Relaxed crystal structures

K2SiH6 (P-3m1), relaxed in PBE:
{"group": "P-3m1", "cell": {"a": 5.396, "c": 4.597}, "sites": [["K", "2d", "1/3", "2/3", 0.7368], ["Si", "1a", 0, 0, 0], ["H", "6i", 0.1425, 0.8575, 0.2006]]}

KNiH3 (Pm-3m), relaxed in PBE:
{"group": "Pm-3m", "cell": {"a": 3.644}, "sites": [["K", "1a", 0, 0, 0], ["Ni", "1b", 0.5, 0.5, 0.5], ["H", "3c", 0, 0.5, 0.5]]}

K2CoH7 (Imm2), relaxed in PBE:
{"group": "Imm2", "cell": {"a": 8.673, "b": 5.652, "c": 5.603}, "sites": [["K", "4c", 0.2535, 0, 0.52], ["Co", "2a", 0, 0, 0.0217], ["H", "4c", 0.1784, 0, 0.0183], ["H", "2a", 0, 0, 0.2832], ["H", "4d", 0, 0.2384, 0.1353], ["H", "4d", 0, 0.1689, 0.8131]]}

K2CoH7 (P3m1), relaxed in PBE:
{"group": "P3m1", "cell": {"a": 5.466, "c": 5.014}, "sites": [["K", "1b", "1/3", "2/3", 0.667], ["K", "1c", "2/3", "1/3", 0.1742], ["Co", "1a", 0, 0, -0.0435], ["H", "1a", 0, 0, 0.2468], ["H", "3d", 0.1456, 0.8544, 0.0834], ["H", "3d", 0.8718, 0.1282, 0.7703]]}

K2SiH7 (R-3m), relaxed in PBE:
{"group": "R-3m", "cell": {"a": 5.561, "c": 28.607}, "sites": [["K", "6c", 0, 0, 0.1279], ["K", "6c", 0, 0, 0.3776], ["Si", "6c", 0, 0, 0.2466], ["H", "18h", 0.8632, 0.1368, 0.279], ["H", "18h", 0.1375, 0.8625, 0.214], ["H", "6c", 0, 0, 0.0132]]}

KFeH3 (P63/mmc), relaxed in PBE:
{"group": "P6_3/mmc", "cell": {"a": 5.76, "c": 4.631}, "sites": [["K", "2d", "1/3", "2/3", 0.75], ["Fe", "2a", 0, 0, 0], ["H", "6h", 0.1265, 0.253, 0.25]]}

KFeH3 (P63/mmc), no spin, relaxed in PBE:
{"group": "P6_3/mmc", "cell": {"a": 5.649, "c": 4.517}, "sites": [["K", "2d", "1/3", "2/3", 0.75], ["Fe", "2a", 0, 0, 0], ["H", "6h", 0.1281, 0.2562, 0.25]]}

K2SiH7 (R-3m), relaxed in PBE:
{"group": "R-3m", "cell": {"a": 5.448, "c": 29.248}, "sites": [["K", "6c", 0, 0, 0.1295], ["K", "6c", 0, 0, 0.2878], ["Si", "6c", 0, 0, 0.4223], ["H", "18h", 0.8606, 0.1394, 0.3905], ["H", "18h", 0.142, 0.858, 0.4535], ["H", "6c", 0, 0, 0.013]]}

K2NiH7 (R-3m), relaxed in PBE:
{"group": "R-3m", "cell": {"a": 5.541, "c": 30.55}, "sites": [["K", "6c", 0, 0, 0.1204], ["K", "6c", 0, 0, 0.2951], ["Ni", "6c", 0, 0, 0.4144], ["H", "18h", 0.8716, 0.1284, 0.3858], ["H", "18h", 0.1283, 0.8717, 0.4433], ["H", "6c", 0, 0, 0.0124]]}

K2NiH7 (R-3m), relaxed in PBE:
{"group": "R-3m", "cell": {"a": 5.681, "c": 28.467}, "sites": [["K", "6c", 0, 0, 0.1268], ["K", "6c", 0, 0, 0.3749], ["Ni", "6c", 0, 0, 0.2486], ["H", "18h", 0.8751, 0.1249, 0.2793], ["H", "18h", 0.1261, 0.8739, 0.2181], ["H", "6c", 0, 0, 0.0132]]}
